Relaxed structures: CdSe/Cd0.125Mg0.875Se on Hg0.5625Mg0.4375Se(110)

Each layer is strained to the substrate's lattice, and an alloy is one quasirandom cell.

Bulk CdSe, strained in its (110) plane (CdSe), relaxed in r2SCAN+rVV10:
{"group": "Imm2", "cell": {"a": 4.286, "b": 4.366, "c": 6.062}, "sites": [["Cd", "2a", 0, 0, 0.002], ["Se", "2b", 0, 0.5, 0.248]]}

A superlattice of the two layers (36 Cd, 28 Mg and 64 Se atoms), relaxed in r2SCAN:
128
Lattice="8.573 0 0 0 12.124 0 0 0 34.0506" pbc="T T T"
Se 6.429 4.505 1.033
Se 6.429 10.544 1.038
Se 2.143 10.559 1.03
Se 2.144 4.543 1.094
Cd 4.297 6.084 1.062
Cd 8.562 6.084 1.058
Cd 4.291 12.114 1.06
Cd 8.567 12.111 1.069
Se 4.287 1.481 3.25
Cd 6.429 3.035 3.245
Cd 2.142 9.1 3.247
Se 8.572 1.484 3.253
Cd 2.144 3.029 3.268
Se 4.287 7.553 3.263
Se 8.572 7.552 3.261
Cd 6.429 9.099 3.255
Cd 0 0.002 5.448
Cd 4.286 0.002 5.448
Se 6.429 4.516 5.439
Se 2.143 10.581 5.441
Se 6.43 10.583 5.446
Se 2.143 4.519 5.453
Cd -0.001 6.062 5.451
Cd 4.287 6.062 5.451
Se 0 1.49 7.636
Se 4.287 1.488 7.639
Cd 2.144 3.032 7.643
Cd 6.429 3.034 7.634
Se 0 7.551 7.639
Se 4.287 7.552 7.638
Cd 2.143 9.096 7.634
Cd 6.43 9.096 7.637
Cd 0 0 9.823
Cd 4.287 0.002 9.831
Se 2.144 4.522 9.83
Se 6.43 4.52 9.826
Cd 0 6.065 9.831
Cd 4.287 6.065 9.829
Se 2.144 10.581 9.826
Se 6.429 10.582 9.828
Se 0 1.486 12.013
Se 4.287 1.483 12.027
Cd 2.144 3.029 12.014
Cd 6.429 3.03 12.013
Se 0 7.551 12.024
Se 4.287 7.552 12.019
Cd 2.144 9.095 12.017
Cd 6.43 9.095 12.017
Cd 4.287 0.002 14.222
Se 2.144 4.52 14.201
Se 6.429 4.518 14.204
Cd 4.287 6.066 14.207
Cd 8.572 6.067 14.215
Se 2.144 10.574 14.215
Se 6.429 10.575 14.214
Cd 0 12.122 14.2
Se 0 1.51 16.375
Se 4.287 1.473 16.433
Cd 2.155 3.047 16.397
Cd 6.419 3.05 16.407
Se 0.001 7.525 16.432
Se 4.287 7.513 16.424
Cd 2.148 9.081 16.403
Cd 6.427 9.081 16.399
Mg 4.285 0.009 18.535
Mg 4.285 6.05 18.527
Mg 0.003 6.052 18.531
Cd 8.57 12.115 18.542
Se 2.144 4.607 18.552
Se 6.431 4.609 18.568
Se 2.199 10.624 18.567
Se 6.371 10.625 18.561
Se 4.292 1.555 20.597
Mg 2.159 3.029 20.582
Mg 6.423 3.041 20.606
Se 4.288 7.606 20.585
Se 8.571 7.618 20.582
Mg 2.149 9.067 20.606
Mg 6.424 9.067 20.598
Se 0.002 1.602 20.658
Se 2.147 4.637 22.592
Mg 4.295 6.069 22.648
Mg 8.564 6.072 22.646
Mg 4.292 12.098 22.642
Mg 8.57 12.091 22.646
Se 6.427 4.596 22.665
Se 2.146 10.633 22.66
Se 6.43 10.621 22.653
Se 4.342 1.501 24.717
Se 8.512 1.541 24.674
Cd 2.149 3.029 24.712
Mg 6.415 3.051 24.725
Se 0.002 7.607 24.721
Se 4.288 7.598 24.719
Mg 2.15 9.071 24.716
Mg 6.428 9.069 24.713
Se 2.144 4.622 26.843
Se 6.429 4.582 26.798
Mg 4.295 6.066 26.794
Mg 8.565 6.067 26.793
Se 2.198 10.59 26.795
Se 6.367 10.577 26.796
Mg 4.288 12.117 26.798
Cd 8.563 12.094 26.814
Se 0.001 1.593 28.923
Se 4.292 1.55 28.852
Mg 2.158 3.027 28.865
Mg 6.423 3.042 28.87
Se 4.288 7.605 28.861
Se 8.568 7.618 28.852
Mg 2.147 9.07 28.871
Mg 6.422 9.069 28.872
Se 2.144 4.638 30.871
Se 6.428 4.596 30.931
Mg 4.294 6.066 30.925
Mg 8.564 6.07 30.915
Se 2.144 10.641 30.921
Se 6.43 10.631 30.919
Mg 4.291 12.099 30.902
Mg 8.569 12.094 30.925
Se 4.341 1.528 32.944
Se 0.002 7.644 32.95
Se 8.511 1.528 32.961
Cd 2.138 3.018 32.983
Mg 6.426 3.039 32.985
Se 4.288 7.645 32.955
Mg 2.146 9.087 32.981
Mg 6.432 9.084 32.982
